Relaxed structures from a DFT study of the (20-25) twin boundary in WC-type WC

They can include metastable forms and reference structures, such as a clean host or a free molecule. Learned potentials proposed many of the starting structures, and made any amorphous part.

One form of the boundary (46 C and 46 W atoms), relaxed in r2SCAN:
92
Lattice="2.9127 0 0 -1.4563 13.8287 0 0 0 24.0307" pbc="T T T"
W 0.728 11.197 0.312
C 2.184 1.011 0.359
W 0.728 5.42 0.681
C 0.728 9.102 0.763
C 0.728 3.339 1.342
W -0.728 13.493 1.341
W -0.728 7.715 1.652
C -0.728 11.368 2.006
W 2.184 2.036 2.297
C 2.184 5.623 2.311
W 0.728 9.911 2.888
C 0.728 13.745 2.95
C 0.728 7.852 3.149
W 0.728 4.354 3.322
C 0.728 2.278 3.939
W -0.728 12.552 4.068
W 2.184 6.712 4.234
C -0.728 9.587 4.551
W 2.184 0.973 4.85
C 2.184 4.576 4.998
W 0.728 10.705 5.567
C 0.728 7.129 5.721
W 0.728 3.191 5.935
C 0.728 12.842 5.902
C 2.184 4.835 6.49
W -0.728 8.421 6.535
W 0.728 0.301 7.104
C -0.728 10.528 7.196
W 0.728 6.079 7.549
C 0.728 2.369 7.835
W 0.728 11.876 8.114
C 0.728 8.208 8.188
W 2.184 3.713 8.588
C 2.184 0.131 8.723
W -0.728 9.555 9.127
C 2.184 5.872 9.18
W 0.728 1.467 9.71
C -0.728 11.673 9.753
W 0.728 7.228 10.113
C 0.728 3.56 10.264
C 0.728 9.364 10.75
W 0.728 13.009 10.73
W 2.184 4.915 11.153
C 2.184 1.29 11.363
C -0.728 7.058 11.734
W -0.728 10.701 11.714
W 0.728 2.632 12.328
C -0.728 12.818 12.375
W 0.728 8.409 12.696
C 0.728 4.726 12.778
W 2.184 0.336 13.357
C 0.728 10.49 13.357
W 2.184 6.114 13.667
C 2.184 2.461 14.021
C -0.728 8.206 14.327
W -0.728 11.793 14.313
W 0.728 3.917 14.904
C 0.728 0.084 14.966
C 0.728 5.977 15.164
W 0.728 9.475 15.338
C 0.728 11.551 15.955
W 2.184 1.277 16.084
W -0.728 7.117 16.249
C 2.184 4.242 16.566
W -0.728 12.855 16.865
C -0.728 9.253 17.013
W 0.728 3.123 17.583
C 0.728 6.7 17.737
C 0.728 0.987 17.918
W 0.728 10.638 17.951
C -0.728 8.994 18.505
W 2.184 5.408 18.551
W 0.728 13.527 19.12
C 2.184 3.3 19.211
W 0.728 7.75 19.565
C 0.728 11.46 19.85
W 0.728 1.952 20.129
C 0.728 5.62 20.204
W -0.728 10.115 20.604
C -0.728 13.697 20.739
W 2.184 4.274 21.143
C -0.728 7.957 21.195
W 0.728 12.361 21.725
C 2.184 2.156 21.768
W 0.728 6.601 22.129
C 0.728 10.269 22.28
W 0.728 0.82 22.746
C 0.728 4.464 22.765
W -0.728 8.914 23.168
C -0.728 12.539 23.378
W 2.184 3.128 23.729
C 2.184 6.771 23.749

One form of the boundary (44 C and 44 W atoms), relaxed in r2SCAN:
88
Lattice="2.9127 0 0 -1.4563 13.8287 0 0 0 23.0604" pbc="T T T"
C 0.728 11.983 0.021
W 0.728 2.564 0.532
C 0.728 6.222 0.555
W -0.728 10.593 0.932
C 0.728 0.445 1.184
W 2.184 4.913 1.503
C -0.728 8.501 1.566
W 0.728 12.843 2.073
C 2.184 2.781 2.16
C 0.728 10.749 2.45
W 0.728 7.216 2.557
W 0.728 1.523 3.222
C 0.728 5.13 3.16
W -0.728 9.548 3.508
C -0.728 12.927 3.609
W 2.184 3.801 4.048
C -0.728 7.437 4.238
W 0.728 13.578 4.87
C 0.728 10.077 4.976
C 2.184 1.857 5.127
W 0.728 6.039 5.153
C -0.728 7.702 5.739
W -0.728 11.302 5.875
W 0.728 3.161 6.316
C -0.728 13.383 6.492
W 0.728 8.966 6.811
C 0.728 5.243 7.04
W 2.184 0.903 7.384
C 0.728 11.071 7.503
W 2.184 6.603 7.805
C 2.184 2.992 7.93
C -0.728 8.758 8.458
W -0.728 12.422 8.454
W 0.728 4.34 8.893
C 0.728 0.688 9.019
W 0.728 10.096 9.432
C 0.728 6.459 9.476
W 2.184 2.042 9.94
C 0.728 12.225 10.091
W -0.728 7.795 10.42
C 2.184 4.168 10.512
W -0.728 13.569 11.046
C -0.728 9.918 11.093
W 0.728 5.521 11.457
C 0.728 1.846 11.552
C 0.728 7.607 12.085
W 0.728 11.264 12.062
W 2.184 3.236 12.462
C 0.728 13.384 12.715
W -0.728 8.916 13.033
C 2.184 5.328 13.097
W 0.728 0.985 13.603
C -0.728 11.048 13.691
C 0.728 3.08 13.98
W 0.728 6.613 14.087
C 0.728 8.699 14.691
W 0.728 12.306 14.752
W 2.184 4.281 15.039
C 2.184 0.902 15.139
W -0.728 10.027 15.578
C 2.184 6.391 15.768
W 0.728 0.251 16.4
C 0.728 3.752 16.507
W 0.728 7.79 16.683
C -0.728 11.972 16.658
C 2.184 6.126 17.269
W 2.184 2.527 17.405
W 0.728 10.667 17.846
C 2.184 0.445 18.023
W 0.728 4.863 18.341
C 0.728 8.586 18.57
W -0.728 12.926 18.914
C 0.728 2.758 19.033
W -0.728 7.226 19.335
C -0.728 10.837 19.46
W 2.184 1.407 19.984
C 2.184 5.071 19.988
W 0.728 9.488 20.423
C 0.728 13.14 20.549
W 0.728 3.733 20.962
C 0.728 7.369 21.006
W -0.728 11.786 21.47
C 0.728 1.603 21.621
W 2.184 6.034 21.95
C -0.728 9.66 22.043
W 2.184 0.259 22.577
C 2.184 3.911 22.623
W 0.728 8.308 22.987

One form of the boundary (46 C and 46 W atoms), relaxed in r2SCAN:
92
Lattice="2.9127 0 0 -1.4563 13.8287 0 0 0 24.1728" pbc="T T T"
C 0.728 12.305 0.032
W 0.728 2.933 0.544
C 0.728 6.547 0.524
W -0.728 10.94 0.962
C 0.728 0.826 1.136
W 2.184 5.204 1.545
C -0.728 8.864 1.518
W 0.728 13.278 1.997
C 2.184 3.114 2.217
W 0.728 7.496 2.461
C 0.728 11.113 2.565
W 0.728 1.784 3.144
C 0.728 5.4 3.215
W -0.728 9.755 3.6
C -0.728 13.45 3.58
C -0.728 7.686 3.961
W 2.184 4.136 4.277
W 0.728 12.055 4.437
C 2.184 1.912 4.898
W 0.728 6.636 5.13
C 0.728 9.913 5.272
W 0.728 0.333 5.589
C 0.728 4.679 5.9
W -0.728 10.968 6.443
C -0.728 7.361 6.507
W 0.728 2.766 6.754
C -0.728 12.994 7.236
C 0.728 4.998 7.333
W 0.728 8.651 7.337
W 2.184 0.492 8.009
C 0.728 10.72 8.07
C 2.184 2.626 8.404
W 2.184 6.304 8.351
C -0.728 8.428 9.016
W -0.728 12.044 9.042
W 0.728 3.987 9.344
C 0.728 0.345 9.632
C 0.728 6.1 9.973
W 0.728 9.746 10.002
W 2.184 1.712 10.497
C 0.728 11.856 10.669
C 2.184 3.821 11.008
W -0.728 7.457 10.97
W -0.728 13.205 11.577
C -0.728 9.562 11.657
W 0.728 5.163 11.969
C 0.728 1.524 12.119
C 0.728 7.282 12.61
W 0.728 10.896 12.631
W 2.184 2.889 13.048
C 0.728 13.003 13.223
C 2.184 4.965 13.604
W -0.728 8.625 13.632
W 0.728 0.551 14.084
C -0.728 10.715 14.303
W 0.728 6.333 14.547
C 0.728 2.715 14.651
W 0.728 12.044 15.23
C 0.728 8.429 15.302
C 2.184 0.379 15.667
W 2.184 4.073 15.686
C 2.184 6.143 16.047
W -0.728 9.692 16.364
W 0.728 1.774 16.523
C -0.728 11.917 16.984
W 0.728 7.193 17.216
C 0.728 3.916 17.358
W 0.728 13.495 17.675
C 0.728 9.15 17.987
W 2.184 2.861 18.529
C 2.184 6.468 18.593
W 0.728 11.063 18.841
C 2.184 0.835 19.323
W 0.728 5.177 19.424
C 0.728 8.831 19.419
W -0.728 13.337 20.095
C 0.728 3.109 20.157
W -0.728 7.525 20.438
C -0.728 11.203 20.49
W 2.184 1.785 21.128
C 2.184 5.4 21.103
W 0.728 9.842 21.43
C 0.728 13.484 21.719
W 0.728 4.082 22.089
C 0.728 7.728 22.06
W -0.728 12.116 22.583
C 0.728 1.973 22.756
W 2.184 6.372 23.056
C -0.728 10.007 23.094
W 2.184 0.623 23.663
C 2.184 4.267 23.743
W 0.728 8.666 24.055

One form of the boundary (94 C and 94 W atoms), relaxed in r2SCAN:
188
Lattice="5.8253 0 0 1.4563 13.8287 0 0 0 25.0515" pbc="T T T"
W 1.455 13.019 0.09
W 4.369 13.02 0.088
C 2.912 2.843 0.216
C 5.824 2.84 0.216
W 1.456 7.241 0.589
W 4.368 7.245 0.583
C 1.457 10.891 0.647
C 4.366 10.892 0.643
W 1.455 1.494 1.173
W 4.368 1.49 1.189
C 1.455 5.126 1.236
C 4.369 5.13 1.236
W 2.915 9.537 1.588
W 5.82 9.536 1.591
C 2.911 13.221 1.699
C 5.825 13.219 1.711
W 2.912 3.781 2.22
W 5.825 3.782 2.22
C 2.904 7.439 2.233
C 5.833 7.439 2.232
W 1.453 11.829 2.615
W 4.369 11.828 2.61
C 5.828 1.686 2.848
C 2.908 1.685 2.851
W 1.456 6.118 3.198
W 4.368 6.132 3.189
C 1.455 9.711 3.219
C 4.368 9.72 3.196
W 1.455 0.276 3.727
W 4.369 0.284 3.805
C 1.455 3.983 3.861
C 4.368 3.995 3.858
C 2.926 11.972 4.124
C 5.808 11.979 4.137
W 2.926 8.436 4.182
W 5.81 8.436 4.183
W 2.938 2.695 4.925
W 5.799 2.696 4.926
C 2.917 6.376 4.858
C 5.821 6.376 4.858
W 1.452 10.735 5.151
W 4.369 10.729 5.157
C 2.953 0.443 5.291
C 5.783 0.449 5.288
W 1.457 5.011 5.721
W 4.368 5.038 5.727
C 1.455 8.643 5.877
W 1.454 0.824 6.488
C 2.919 11.2 6.63
C 5.821 11.243 6.614
C 1.457 2.94 6.739
C 4.369 3.067 6.689
W 2.95 7.257 6.911
W 5.792 7.252 6.911
C 1.455 8.836 7.381
C 4.374 8.703 7.518
W 1.466 12.443 7.515
W 4.364 12.451 7.513
W 2.916 4.227 7.922
W 5.825 4.227 7.922
C 2.869 0.609 8.194
C 5.87 0.607 8.195
W 2.935 10.045 8.44
W 5.808 10.043 8.445
C 2.901 6.341 8.685
C 5.84 6.339 8.687
W 4.37 1.935 8.915
W 1.457 1.96 8.998
C 2.916 12.129 9.134
C 5.825 12.136 9.133
C 4.369 4.062 9.541
W 1.458 7.726 9.49
W 4.371 7.711 9.492
C 1.457 4.08 9.562
C 1.457 9.838 10.1
C 4.372 9.836 10.127
W 1.46 13.488 10.077
W 4.368 13.487 10.076
W 2.905 5.412 10.524
W 5.834 5.413 10.525
C 2.919 1.768 10.621
C 5.82 1.769 10.62
C 2.902 7.542 11.143
C 5.839 7.542 11.144
W 2.911 11.168 11.085
W 5.829 11.169 11.082
W 4.37 3.114 11.538
W 1.456 3.12 11.553
C 2.913 13.285 11.702
C 5.826 13.287 11.708
W 1.457 8.882 12.106
W 4.371 8.883 12.106
C 1.457 5.244 12.157
C 4.37 5.239 12.153
W 2.913 0.808 12.614
W 5.827 0.81 12.616
C 1.457 10.989 12.741
C 4.37 10.986 12.742
W 2.914 6.584 13.108
W 5.826 6.587 13.114
C 2.916 2.936 13.169
C 5.824 2.937 13.173
W 2.914 12.339 13.715
W 5.826 12.334 13.699
C 2.913 8.699 13.761
C 5.826 8.703 13.762
W 1.461 4.293 14.116
W 4.367 4.292 14.114
C 1.457 0.61 14.237
C 4.371 0.608 14.225
W 1.457 10.047 14.745
W 4.37 10.048 14.746
C 1.449 6.39 14.757
C 4.378 6.389 14.759
W 2.912 2.001 15.136
W 5.829 2 15.141
C 1.454 12.143 15.374
C 4.374 12.143 15.377
C 2.914 4.109 15.722
C 5.827 4.117 15.745
W 2.913 7.697 15.715
W 5.826 7.71 15.724
W 2.913 13.544 16.33
W 5.826 13.553 16.252
C 2.914 9.834 16.383
C 5.826 9.845 16.387
C 4.356 1.856 16.65
C 1.473 1.849 16.663
W 1.471 5.393 16.709
W 4.356 5.393 16.707
C 1.461 7.453 17.383
C 4.365 7.453 17.384
W 1.483 11.132 17.451
W 4.344 11.134 17.451
W 2.913 3.1 17.683
W 5.829 3.094 17.677
C 1.499 13.38 17.814
C 4.328 13.385 17.817
W 5.825 8.818 18.247
W 2.914 8.791 18.252
C 5.827 5.186 18.403
W 5.828 13.004 19.013
C 1.46 2.586 19.14
C 4.363 2.629 19.156
C 2.913 10.761 19.215
C 5.825 10.889 19.265
W 1.49 6.577 19.437
W 4.332 6.571 19.437
C 5.826 4.993 19.907
W 2.918 1.378 20.039
W 5.816 1.386 20.04
C 2.908 5.126 20.044
W 1.457 9.601 20.448
W 4.366 9.602 20.448
C 1.412 13.222 20.72
C 4.412 13.22 20.72
W 1.473 3.786 20.971
W 4.347 3.783 20.966
C 1.442 7.49 21.212
C 4.381 7.488 21.211
W 2.912 11.893 21.44
W 5.825 11.869 21.524
C 1.457 1.693 21.659
C 4.366 1.7 21.659
W 2.911 6.117 22.017
W 5.824 6.103 22.015
C 5.824 9.749 22.088
C 2.912 9.766 22.067
W 2.914 0.341 22.602
W 5.822 0.34 22.602
C 5.825 3.991 22.625
C 2.909 3.993 22.653
W 4.376 8.417 23.049
W 1.447 8.416 23.051
C 1.462 12.059 23.146
C 4.362 12.06 23.147
W 1.453 2.66 23.608
W 4.37 2.66 23.611
C 1.443 6.286 23.669
C 4.38 6.287 23.669
W 2.911 10.715 24.064
W 5.825 10.709 24.079
C 1.455 0.541 24.234
C 4.368 0.544 24.228
W 2.911 4.945 24.632
W 5.825 4.947 24.631
C 2.912 8.589 24.679
C 5.824 8.585 24.683

The cleaved cell (44 C and 44 W atoms, net moment 0.5 μB), relaxed in r2SCAN with forces of up to 0.14 eV/Å left:
88
Lattice="2.9127 0 0 -1.4563 13.8287 0 0 0 36.0604" pbc="T T F"
C 0.728 10.344 6.575
W 0.728 6.329 6.964
C -0.728 7.689 7.397
W -0.728 11.348 7.434
W 0.728 3.211 7.863
C -0.728 13.346 8.05
W 0.728 9.024 8.28
C 0.728 5.266 8.545
W 2.184 0.827 8.827
C 0.728 11.063 9.113
C 2.184 2.976 9.413
W 2.184 6.634 9.411
C -0.728 8.77 9.996
W -0.728 12.412 10.012
W 0.728 4.334 10.406
C 0.728 0.67 10.526
C 0.728 6.459 11.03
W 0.728 10.087 10.991
W 2.184 2.018 11.426
C 0.728 12.229 11.66
C 2.184 4.16 12.011
W -0.728 7.8 11.976
W -0.728 13.568 12.611
C -0.728 9.915 12.65
W 0.728 5.513 12.98
C 0.728 1.833 13.051
C 0.728 7.59 13.624
W 0.728 11.263 13.626
W 2.184 3.218 13.948
C 0.728 13.393 14.304
C 2.184 5.308 14.603
W -0.728 8.893 14.582
W 0.728 1.022 15.188
C -0.728 11.015 15.238
C 0.728 3.081 15.443
W 0.728 6.576 15.614
C 0.728 8.652 16.226
W 0.728 12.216 16.353
W 2.184 4.216 16.531
C 2.184 1.371 16.853
W -0.728 9.961 17.131
C 2.184 6.346 17.29
W 0.728 0.245 17.86
C 0.728 3.816 18.027
W 0.728 7.739 18.219
C -0.728 11.934 18.183
W 2.184 2.525 18.843
C 2.184 6.098 18.788
W 0.728 10.648 19.369
C 2.184 0.424 19.493
W 0.728 4.857 19.86
C 0.728 8.566 20.105
W -0.728 12.906 20.4
C 0.728 2.736 20.506
W -0.728 7.219 20.871
C -0.728 10.816 20.986
W 2.184 1.392 21.443
C 2.184 5.062 21.496
W 0.728 9.476 21.958
C 0.728 13.11 22.04
W 0.728 3.713 22.439
C 0.728 7.366 22.541
W -0.728 11.771 22.989
C 0.728 1.577 23.076
W 2.184 6.021 23.469
C -0.728 9.656 23.591
W 2.184 0.236 24.046
C 2.184 3.892 24.081
W 0.728 8.3 24.54
C 0.728 11.974 24.629
W 0.728 2.542 25.035
C 0.728 6.205 25.112
W -0.728 10.604 25.553
C 0.728 0.428 25.685
W 2.184 4.859 26.042
C -0.728 8.488 26.184
C 2.184 2.778 26.673
W 0.728 12.866 26.67
C 0.728 10.719 27.107
W 0.728 7.119 27.175
W 0.728 1.453 27.635
C 0.728 4.979 27.629
W -0.728 9.493 28.104
C -0.728 13.134 28.222
W 2.184 3.722 28.544
C -0.728 7.666 28.613
C 2.184 1.811 29.285
W 0.728 13.745 29.485

The cleaved cell (44 C and 44 W atoms, net moment 0.9 μB), relaxed in r2SCAN:
88
Lattice="2.9127 0 0 -1.4563 13.8287 0 0 0 36.0604" pbc="T T F"
W 0.728 13.785 6.93
C 0.728 10.184 7.068
C 2.184 1.868 7.536
W 0.728 6.325 7.454
W -0.728 11.308 7.839
C -0.728 7.658 7.912
W 0.728 3.115 8.314
C -0.728 13.39 8.493
W 0.728 8.983 8.787
C 0.728 5.247 9.03
W 2.184 0.883 9.463
C 0.728 11.079 9.543
W 2.184 6.621 9.91
C 2.184 2.973 9.984
C -0.728 8.773 10.494
W -0.728 12.411 10.49
W 0.728 4.334 10.911
C 0.728 0.681 11.092
C 0.728 6.463 11.533
W 0.728 10.103 11.469
W 2.184 2.031 11.989
C 0.728 12.225 12.143
C 2.184 4.17 12.532
W -0.728 7.807 12.47
C -0.728 9.922 13.134
W -0.728 13.565 13.126
W 0.728 5.521 13.485
C 0.728 1.833 13.597
C 0.728 7.599 14.123
W 0.728 11.262 14.121
W 2.184 3.23 14.478
C 0.728 13.393 14.815
C 2.184 5.32 15.117
W -0.728 8.902 15.079
W 0.728 1.027 15.703
C -0.728 11.021 15.736
C 0.728 3.09 15.97
W 0.728 6.588 16.119
C 0.728 8.663 16.725
W 0.728 12.223 16.852
W 2.184 4.234 17.051
C 2.184 1.35 17.364
W -0.728 9.969 17.632
C 2.184 6.362 17.798
W 0.728 0.239 18.377
C 0.728 3.812 18.538
W 0.728 7.751 18.724
C -0.728 11.932 18.69
C 2.184 6.103 19.296
W 2.184 2.522 19.353
W 0.728 10.645 19.881
C 2.184 0.419 20.008
W 0.728 4.856 20.366
C 0.728 8.565 20.614
W -0.728 12.902 20.916
C 0.728 2.734 21.014
W -0.728 7.217 21.378
C -0.728 10.813 21.498
W 2.184 1.389 21.953
C 2.184 5.058 22.004
W 0.728 9.471 22.47
C 0.728 13.11 22.558
W 0.728 3.709 22.945
C 0.728 7.359 23.048
W -0.728 11.77 23.509
C 0.728 1.576 23.587
W 2.184 6.016 23.974
C -0.728 9.644 24.1
W 2.184 0.235 24.556
C 2.184 3.885 24.588
W 0.728 8.291 25.052
C 0.728 11.962 25.14
W 0.728 2.539 25.545
C 0.728 6.191 25.625
W -0.728 10.591 26.057
C 0.728 0.424 26.188
W 2.184 4.845 26.542
C -0.728 8.476 26.695
C 2.184 2.74 27.175
W 0.728 12.864 27.221
C 0.728 10.71 27.606
W 0.728 7.106 27.687
W 0.728 1.471 28.161
C 0.728 4.979 28.16
W -0.728 9.487 28.604
C -0.728 13.367 28.592
W 2.184 3.704 29.025
C -0.728 7.666 29.13

The cleaved cell (44 C and 44 W atoms, net moment 0.3 μB), relaxed in r2SCAN under constraints:
88
Lattice="2.9127 0 0 -1.4563 13.8287 0 0 0 36.0604" pbc="T T F"
C 0.728 10.35 6.542
W 0.728 6.328 6.951
C -0.728 7.688 7.373
W -0.728 11.353 7.401
W 0.728 3.22 7.863
C -0.728 13.358 8.03
W 0.728 9.028 8.25
C 0.728 5.269 8.542
W 2.184 0.841 8.816
C 0.728 11.07 9.08
C 2.184 2.985 9.416
W 2.184 6.635 9.396
C -0.728 8.773 9.969
W -0.728 12.419 9.976
W 0.728 4.34 10.407
C 0.728 0.684 10.515
C 0.728 6.463 11.021
W 0.728 10.091 10.954
W 2.184 2.029 11.431
C 0.728 12.232 11.626
C 2.184 4.163 12.025
W -0.728 7.806 11.953
C -0.728 9.918 12.611
W -0.728 13.569 12.565
W 0.728 5.521 12.975
C 0.728 1.846 13.07
C 0.728 7.607 13.603
W 0.728 11.264 13.58
W 2.184 3.236 13.98
C 0.728 13.384 14.233
C 2.184 5.328 14.615
W -0.728 8.916 14.551
W 0.728 0.985 15.122
C -0.728 11.048 15.209
C 0.728 3.08 15.498
W 0.728 6.613 15.605
C 0.728 8.699 16.209
W 0.728 12.306 16.27
W 2.184 4.281 16.557
C 2.184 0.902 16.658
W -0.728 10.027 17.096
C 2.184 6.391 17.286
W 0.728 0.251 17.918
C 0.728 3.752 18.025
W 0.728 7.79 18.201
C -0.728 11.972 18.176
C 2.184 6.126 18.787
W 2.184 2.527 18.923
W 0.728 10.667 19.364
C 2.184 0.445 19.541
W 0.728 4.863 19.86
C 0.728 8.586 20.088
W -0.728 12.926 20.432
C 0.728 2.758 20.551
W -0.728 7.226 20.853
C -0.728 10.837 20.979
W 2.184 1.407 21.502
C 2.184 5.071 21.506
W 0.728 9.488 21.942
C 0.728 13.14 22.067
W 0.728 3.733 22.48
C 0.728 7.369 22.524
W -0.728 11.786 22.988
C 0.728 1.603 23.139
W 2.184 6.034 23.468
C -0.728 9.66 23.561
W 2.184 0.25 24.086
C 2.184 3.913 24.111
W 0.728 8.315 24.531
C 0.728 11.985 24.63
W 0.728 2.563 25.072
C 0.728 6.222 25.113
W -0.728 10.615 25.544
C 0.728 0.44 25.716
W 2.184 4.879 26.059
C -0.728 8.503 26.175
C 2.184 2.795 26.703
W 0.728 12.873 26.696
C 0.728 10.736 27.104
W 0.728 7.138 27.174
W 0.728 1.469 27.666
C 0.728 5.011 27.652
W -0.728 9.51 28.096
C -0.728 13.151 28.252
W 2.184 3.744 28.564
C -0.728 7.688 28.612
C 2.184 1.823 29.305
W 0.728 13.755 29.518

The cleaved cell (44 C and 44 W atoms, net moment 0.9 μB), relaxed in r2SCAN under constraints:
88
Lattice="2.9127 0 0 -1.4563 13.8287 0 0 0 36.0604" pbc="T T F"
W 0.728 13.793 6.919
C 0.728 10.18 7.059
C 2.184 1.877 7.534
W 0.728 6.317 7.454
W -0.728 11.308 7.825
C -0.728 7.652 7.91
W 0.728 3.125 8.314
C -0.728 13.395 8.48
W 0.728 8.982 8.779
C 0.728 5.251 9.038
W 2.184 0.89 9.453
C 0.728 11.078 9.531
W 2.184 6.622 9.912
C 2.184 2.981 9.984
C -0.728 8.773 10.492
W -0.728 12.412 10.47
W 0.728 4.338 10.918
C 0.728 0.69 11.08
C 0.728 6.464 11.54
W 0.728 10.102 11.457
W 2.184 2.039 11.986
C 0.728 12.226 12.126
C 2.184 4.171 12.549
W -0.728 7.808 12.469
C -0.728 9.918 13.133
W -0.728 13.569 13.086
W 0.728 5.521 13.497
C 0.728 1.846 13.592
C 0.728 7.607 14.125
W 0.728 11.264 14.102
W 2.184 3.236 14.502
C 0.728 13.384 14.755
C 2.184 5.328 15.137
W -0.728 8.916 15.073
W 0.728 0.985 15.643
C -0.728 11.048 15.731
C 0.728 3.08 16.02
W 0.728 6.613 16.127
C 0.728 8.699 16.731
W 0.728 12.306 16.792
W 2.184 4.281 17.079
C 2.184 0.902 17.179
W -0.728 10.027 17.618
C 2.184 6.391 17.808
W 0.728 0.251 18.44
C 0.728 3.752 18.547
W 0.728 7.79 18.723
C -0.728 11.972 18.698
C 2.184 6.126 19.309
W 2.184 2.527 19.445
W 0.728 10.667 19.886
C 2.184 0.445 20.063
W 0.728 4.863 20.381
C 0.728 8.586 20.61
W -0.728 12.926 20.954
C 0.728 2.758 21.073
W -0.728 7.226 21.375
C -0.728 10.837 21.5
W 2.184 1.407 22.024
C 2.184 5.071 22.028
W 0.728 9.488 22.463
C 0.728 13.14 22.589
W 0.728 3.733 23.002
C 0.728 7.369 23.046
W -0.728 11.786 23.51
C 0.728 1.603 23.661
W 2.184 6.034 23.99
C -0.728 9.66 24.083
W 2.184 0.25 24.605
C 2.184 3.909 24.634
W 0.728 8.311 25.052
C 0.728 11.977 25.145
W 0.728 2.561 25.599
C 0.728 6.215 25.642
W -0.728 10.607 26.057
C 0.728 0.437 26.229
W 2.184 4.873 26.575
C -0.728 8.499 26.696
C 2.184 2.763 27.223
W 0.728 12.877 27.254
C 0.728 10.733 27.604
W 0.728 7.138 27.697
W 0.728 1.489 28.21
C 0.728 5.012 28.191
W -0.728 9.515 28.611
C -0.728 13.383 28.627
W 2.184 3.736 29.062
C -0.728 7.698 29.142
